Relaxed structures from a DFT study of Sn on Si's site next to interstitial F in Si (Fd-3m)

They can include metastable forms, forms that only their symmetry keeps from distorting, and reference structures, such as a clean host or a free molecule. Many lattices were held, and may come from another functional. Learned potentials proposed many of the starting structures, and made any amorphous part.

A supercell with the defect (1 F, 215 Si and 1 Sn atoms, charge -1), relaxed in r2SCAN:
217
Lattice="16.3327 0 0 0 0 16.3327 0 -16.3327 0" pbc="T T T"
Si 6.126 -15.652 0.682
Si 0.713 -15.643 0.692
Si 11.531 -15.623 0.718
Si 3.43 -12.925 0.702
Si 8.842 -12.926 0.686
Si 14.3 -12.898 0.692
Si 0.685 -10.18 0.702
Si 6.125 -10.204 0.682
Si 11.569 -10.206 0.681
Si 3.407 -7.486 0.682
Si 8.846 -7.486 0.68
Si 14.292 -7.484 0.682
Si 0.685 -4.768 0.686
Si 6.124 -4.764 0.68
Si 11.571 -4.771 0.679
Si 14.32 -2.079 0.718
Si 3.404 -2.042 0.681
Si 8.84 -2.04 0.679
Si 15.651 -14.293 2.038
Si 2.044 -11.567 2.044
Si 7.483 -11.564 2.041
Si 4.765 -8.846 2.043
Si 10.208 -8.845 2.041
Si 2.046 -6.127 2.041
Si 7.488 -6.123 2.041
Si 12.93 -6.126 2.045
Si 4.765 -3.403 2.041
Si 10.213 -3.398 2.037
Si 7.485 -0.681 2.045
Si 4.778 -14.291 2.055
Si 10.178 -14.284 2.072
Si 12.931 -11.557 2.053
Si 15.653 -8.832 2.055
Si 15.66 -3.433 2.072
Si 2.054 -0.679 2.053
Si 12.931 -0.679 2.059
Si 3.411 -15.653 3.411
Si 14.29 -15.653 3.411
Si 8.83 -15.649 3.42
Si 0.679 -12.932 3.401
Si 6.13 -12.928 3.41
Si 11.564 -12.926 3.407
Si 3.403 -10.207 3.405
Si 8.847 -10.207 3.403
Si 14.29 -10.2 3.411
Si 0.683 -7.481 3.41
Si 6.126 -7.485 3.403
Si 11.569 -7.486 3.403
Si 3.404 -4.764 3.403
Si 8.851 -4.76 3.399
Si 14.294 -4.781 3.42
Si 0.685 -2.047 3.407
Si 6.124 -2.042 3.403
Si 11.571 -2.04 3.41
Si 2.043 -14.29 4.763
Si 7.479 -14.291 4.771
Si 12.93 -14.287 4.764
Si 4.764 -11.568 4.765
Si 10.208 -11.564 4.766
Si 15.653 -11.568 4.763
Si 2.043 -8.847 4.765
Si 7.486 -8.846 4.763
Si 12.929 -8.843 4.767
Si 4.765 -6.125 4.763
Si 10.208 -6.123 4.762
Si 15.653 -6.132 4.771
Si 2.046 -3.403 4.766
Si 7.488 -3.403 4.762
Si 12.93 -3.406 4.765
Si 4.768 -0.682 4.767
Si 10.205 -0.681 4.765
Si 15.657 -0.68 4.764
Si 0.683 -15.653 6.125
Si 6.125 -15.652 6.125
Si 11.568 -15.652 6.123
Si 3.402 -12.93 6.126
Si 8.84 -12.928 6.12
Si 14.29 -12.927 6.125
Si 0.681 -10.208 6.126
Si 6.124 -10.207 6.125
Si 11.567 -10.204 6.124
Si 3.403 -7.487 6.125
Si 8.847 -7.485 6.124
Si 14.291 -7.486 6.125
Si 0.683 -4.771 6.12
Si 6.126 -4.764 6.124
Si 11.569 -4.764 6.125
Si 3.407 -2.044 6.124
Si 8.846 -2.042 6.125
Si 14.292 -2.043 6.123
Si 4.771 -14.291 7.478
Si 10.194 -14.291 7.471
Si 15.653 -14.291 7.483
Si 2.04 -11.571 7.488
Si 7.484 -11.568 7.486
Si 12.929 -11.563 7.481
Si 4.763 -8.848 7.486
Si 10.207 -8.846 7.485
Si 15.652 -8.839 7.478
Si 2.043 -6.126 7.486
Si 7.486 -6.125 7.485
Si 12.929 -6.128 7.481
Si 4.765 -3.404 7.485
Si 10.208 -3.403 7.484
Si 15.653 -3.417 7.471
Si 2.048 -0.682 7.481
Si 7.483 -0.682 7.481
Si 12.931 -0.679 7.485
Si 3.419 -15.651 8.83
Si 8.838 -15.653 8.839
Si 14.293 -15.65 8.846
Si 0.678 -12.933 8.85
Si 6.124 -12.93 8.847
Si 11.548 -12.925 8.819
Si 3.401 -10.21 8.848
Si 8.844 -10.207 8.846
Si 14.293 -10.192 8.83
Si 0.681 -7.487 8.847
Si 6.124 -7.487 8.846
Si 11.567 -7.486 8.843
Si 3.403 -4.767 8.846
Si 8.847 -4.764 8.846
Si 14.29 -4.772 8.839
Si 0.685 -2.063 8.819
Si 6.125 -2.044 8.843
Si 11.569 -2.042 8.845
Si 2.063 -14.299 10.186
Si 7.486 -14.29 10.207
Si 12.904 -14.274 10.171
Si 4.761 -11.571 10.21
Si 10.206 -11.567 10.205
Si 15.644 -11.547 10.186
Si 2.04 -8.849 10.21
Si 7.484 -8.847 10.207
Si 12.929 -8.842 10.202
Si 4.764 -6.126 10.207
Si 10.208 -6.127 10.203
Si 15.653 -6.124 10.207
Si 2.044 -3.405 10.205
Si 7.483 -3.403 10.203
Si 12.931 -3.414 10.196
Si 4.769 -0.682 10.202
Si 10.196 -0.679 10.196
Si 15.669 -0.707 10.171
Si 0.756 -15.731 11.493
Si 11.558 -15.644 11.537
Si 14.213 -12.854 11.493
Si 14.3 -2.053 11.537
Si 6.124 -15.653 11.566
Si 3.4 -12.933 11.572
Si 8.849 -12.932 11.57
Si 0.678 -10.211 11.572
Si 6.124 -10.208 11.569
Si 11.548 -10.18 11.564
Si 3.402 -7.487 11.569
Si 8.84 -7.481 11.567
Si 14.29 -7.486 11.566
Si 0.679 -4.762 11.57
Si 6.13 -4.771 11.567
Si 11.564 -4.768 11.565
Si 3.43 -2.063 11.564
Si 8.842 -2.047 11.565
Si 4.766 -14.291 12.929
Si 10.211 -14.293 12.932
Si 7.486 -11.568 12.929
Si 2.063 -11.547 12.938
Si 12.904 -11.532 12.913
Si 4.771 -8.839 12.93
Si 10.194 -8.832 12.929
Si 15.653 -8.844 12.929
Si 2.043 -6.124 12.929
Si 7.479 -6.132 12.93
Si 12.93 -6.126 12.926
Si 4.779 -3.417 12.929
Si 10.178 -3.433 12.922
Si 15.651 -3.399 12.932
Si 2.079 -0.707 12.913
Si 7.485 -0.68 12.925
Si 12.883 -0.728 12.851
Sn 15.563 -14.381 13.019
Si 3.403 -15.65 14.289
Si 8.839 -15.653 14.292
Si 6.124 -12.927 14.292
Si 11.558 -12.898 14.282
Si 3.419 -10.191 14.289
Si 8.838 -10.2 14.292
Si 14.293 -10.207 14.289
Si 0.683 -7.486 14.292
Si 6.125 -7.486 14.291
Si 11.568 -7.484 14.291
Si 3.411 -4.772 14.292
Si 8.83 -4.781 14.288
Si 14.29 -4.772 14.292
Si 0.713 -2.053 14.282
Si 11.531 -2.079 14.262
Si 6.127 -2.043 14.291
Si 0.756 -12.854 14.369
Si 14.057 -15.886 14.525
F 13.005 -0.606 15.578
Si 2.079 -14.274 15.678
Si 7.485 -14.287 15.652
Si 12.883 -14.212 15.699
Si 4.768 -11.563 15.653
Si 10.196 -11.557 15.651
Si 15.669 -11.532 15.678
Si 2.048 -8.842 15.653
Si 7.483 -8.843 15.654
Si 12.931 -8.846 15.651
Si 4.768 -6.128 15.654
Si 10.205 -6.126 15.652
Si 15.657 -6.126 15.652
Si 2.054 -3.414 15.651
Si 7.485 -3.406 15.652
Si 12.931 -3.421 15.651
Si 4.765 -0.679 15.651
Si 10.19 -0.679 15.651
Si 15.731 -0.728 15.699
